Relaxed surfaces of GaAs (P63mc)

Miller indices refer to the conventional cell with roughly a = 4.0 Å, c = 13.0 Å. A slab's termination, or an adsorbate's site, needn't be the most stable one. Unless it was free, the lattice is the bulk crystal's, which may come from another functional.

A (11-20) slab (24 As and 24 Ga atoms), relaxed in LDA:
48
Lattice="6.8499 0 0 0 12.9782 0 0 0 23.827" pbc="T T F"
As 6.676 2.485 6.71
As 0.174 8.974 6.71
As 2.351 5.654 6.794
As 4.499 12.144 6.794
Ga 6.56 0.206 7.404
Ga 0.29 6.695 7.404
Ga 1.877 3.422 7.477
Ga 4.973 9.911 7.477
Ga 5.729 3.188 8.852
Ga 3.364 6.414 8.871
Ga 1.121 9.677 8.852
Ga 3.486 12.903 8.871
As 3.435 2.359 8.969
As 5.662 5.628 8.957
As 3.415 8.848 8.969
As 1.187 12.117 8.957
As 6.835 2.376 10.88
As 2.273 5.627 10.905
Ga 6.833 6.438 10.948
As 0.015 8.865 10.88
As 4.577 12.116 10.905
Ga 0.017 12.927 10.948
Ga 2.28 3.182 10.963
Ga 4.57 9.671 10.963
As 3.41 2.376 12.947
Ga 5.705 3.182 12.864
As 5.698 5.627 12.922
Ga 3.408 6.438 12.879
As 3.44 8.865 12.947
Ga 1.145 9.671 12.864
As 1.152 12.116 12.922
Ga 3.442 12.927 12.879
As 0.01 2.359 14.858
As 2.237 5.628 14.87
As 6.84 8.848 14.858
As 4.612 12.117 14.87
Ga 2.304 3.188 14.975
Ga 6.789 6.414 14.956
Ga 4.546 9.677 14.975
Ga 0.061 12.903 14.956
Ga 3.135 0.206 16.423
Ga 5.302 3.422 16.35
Ga 3.715 6.695 16.423
Ga 1.548 9.911 16.35
As 5.776 5.654 17.033
As 1.074 12.144 17.033
As 3.251 2.485 17.117
As 3.599 8.974 17.117

A (21-30) slab (32 As and 32 Ga atoms), relaxed in LDA:
64
Lattice="10.4634 0 0 0 12.9782 0 0 0 23.8646" pbc="T T F"
As 0.667 12.169 6.802
As 2.846 2.477 7.129
As 3.233 8.982 7.212
Ga 1.11 9.984 7.552
As 5.321 5.633 7.68
Ga 2.599 0.194 7.758
Ga 3.206 6.709 7.9
As 7.43 12.241 8.013
Ga 4.716 3.393 8.26
As 9.604 2.453 8.391
Ga 9.684 0.033 8.625
As 9.722 8.892 8.667
Ga 7.6 10.042 8.756
Ga 1.383 3.03 9.033
As 1.508 5.529 9.113
Ga 9.858 6.586 9.199
Ga 3.721 9.68 9.514
As 3.786 12.119 9.564
Ga 5.922 6.387 9.907
Ga 6.068 12.9 9.905
As 6.025 2.352 9.983
As 5.96 8.832 10.005
Ga 8.343 3.092 10.316
As 8.149 5.549 10.45
As 0 12.134 10.803
Ga 0.026 9.694 10.922
As 2.237 2.372 11.243
Ga 2.24 6.41 11.317
As 2.27 8.844 11.294
Ga 2.248 12.924 11.279
Ga 4.495 3.172 11.69
As 4.501 5.623 11.735
As 6.71 12.112 12.129
Ga 6.715 9.661 12.175
Ga 8.971 12.899 12.547
As 8.941 2.355 12.571
Ga 8.963 6.435 12.585
As 8.974 8.861 12.622
Ga 0.721 3.205 12.943
As 0.748 5.645 13.062
As 3.062 12.039 13.415
Ga 2.868 9.581 13.549
As 5.25 2.343 13.86
As 5.185 8.841 13.881
Ga 5.143 6.411 13.959
Ga 5.289 12.876 13.958
As 7.425 5.63 14.301
Ga 7.49 3.191 14.351
Ga 1.352 0.097 14.666
Ga 9.828 9.519 14.831
As 9.703 12.018 14.751
Ga 3.61 3.553 15.109
As 1.489 2.403 15.198
Ga 1.527 6.522 15.24
As 1.607 8.942 15.474
Ga 6.495 9.882 15.604
As 3.781 5.752 15.851
Ga 8.005 0.22 15.965
Ga 8.612 6.684 16.107
As 5.889 12.122 16.184
Ga 10.101 3.494 16.313
As 7.978 2.493 16.653
As 8.365 8.966 16.736
As 0.081 5.68 17.062

A (10-10) slab (12 As and 12 Ga atoms), relaxed in LDA:
24
Lattice="3.9548 0 0 0 12.9782 0 0 0 23.0732" pbc="T T F"
As 0 12.28 6.717
Ga 0 10.122 7.508
As 1.977 2.466 7.797
Ga 1.977 0.048 7.967
As 1.977 8.903 8.126
Ga 1.977 6.593 8.648
Ga 0 2.896 9.09
As 0 5.45 9.28
As 1.977 12.152 10.31
Ga 1.977 9.724 10.514
As 0 2.355 11.483
Ga 0 12.904 11.488
Ga 0 6.415 11.585
As 0 8.844 11.59
Ga 1.977 3.235 12.559
As 1.977 5.662 12.764
As 0 11.939 13.793
Ga 0 9.385 13.983
Ga 1.977 0.104 14.425
As 1.977 2.414 14.947
Ga 1.977 6.537 15.107
As 1.977 8.955 15.276
Ga 0 3.633 15.565
As 0 5.791 16.356

A (10-16) slab (48 As and 48 Ga atoms), relaxed in LDA with the first 32 atoms held:
96
Lattice="7.9096 0 0 3.9548 24.3048 0 0 0 23.9268" pbc="T T F"
Ga 1.977 5.028 10.628
Ga 5.932 5.028 10.628
As 3.955 0.83 10.861
As 7.91 0.83 10.861
Ga 3.955 11.583 10.938
Ga 7.91 11.583 10.938
Ga 5.932 23.735 10.938
Ga 9.887 23.735 10.938
As 1.977 7.394 11.157
As 5.932 7.394 11.157
Ga 5.932 18.146 11.237
Ga 9.887 18.146 11.237
As 3.955 19.547 11.157
As 7.91 19.547 11.157
As 3.955 13.948 11.47
As 7.91 13.948 11.47
Ga 3.955 7.924 12.457
Ga 7.91 7.924 12.457
As 1.977 3.726 12.689
As 5.932 3.726 12.689
Ga 3.955 2.326 12.767
Ga 7.91 2.326 12.767
Ga 5.932 14.479 12.767
Ga 9.887 14.479 12.767
As 3.955 10.29 12.986
As 7.91 10.29 12.986
As 5.932 22.442 12.986
As 9.887 22.442 12.986
Ga 3.955 21.041 13.066
Ga 7.91 21.041 13.066
As 5.932 16.843 13.299
As 9.887 16.843 13.299
As 3.957 19.504 6.988
As 7.91 19.481 6.959
As 2.001 1.861 7.291
As 5.902 1.851 7.27
As 3.94 13.889 7.28
As 7.923 13.889 7.281
As 3.929 8.373 7.587
As 7.918 8.399 7.585
Ga 5.181 23.974 7.572
Ga 10.641 23.967 7.566
Ga 5.928 18.367 7.719
Ga 9.893 18.363 7.711
Ga 7.135 6.192 7.824
Ga 4.68 6.157 7.866
Ga 5.931 12.78 8.037
Ga 9.886 12.741 8.075
Ga 3.963 2.016 8.7
Ga 7.894 2.148 8.694
Ga 1.97 8.527 8.986
Ga 5.923 8.661 9.002
Ga 7.91 20.79 9.021
As 5.942 22.214 9.035
As 9.883 22.208 9.039
Ga 3.961 20.811 9.07
As 3.932 4.419 9.348
As 7.933 4.493 9.338
Ga 3.953 15.198 9.339
Ga 7.913 15.203 9.336
As 9.89 16.613 9.344
As 5.932 16.608 9.356
As 1.976 10.959 9.68
As 5.931 11.025 9.683
Ga 1.978 10.6 14.344
Ga 5.932 10.724 14.376
As 3.953 6.559 14.5
As 7.908 6.563 14.499
Ga 7.949 17.172 14.648
Ga 1.973 5.159 14.666
Ga 5.933 5.161 14.662
As 9.895 13.017 14.743
Ga 3.905 17.316 14.676
As 3.955 1.054 14.788
As 7.908 0.908 14.873
As 5.936 13.23 14.902
Ga 6.01 23.884 14.97
Ga 9.808 23.883 14.971
As 7.906 19.569 15.06
As 3.955 19.789 15.226
Ga 3.843 14.179 15.685
Ga 8.034 14.154 15.702
Ga 3.958 8.456 15.945
Ga 7.903 8.457 15.946
Ga 9.762 20.748 15.99
Ga 6.053 20.753 15.985
Ga 3.954 2.936 16.268
Ga 7.908 2.863 16.26
As 1.976 9.656 16.594
As 5.93 9.674 16.589
As 3.23 16.191 16.794
As 8.642 16.169 16.807
As 1.957 4.108 16.878
As 5.95 4.111 16.874
As 6.66 22.755 17.094
As 9.156 22.753 17.094
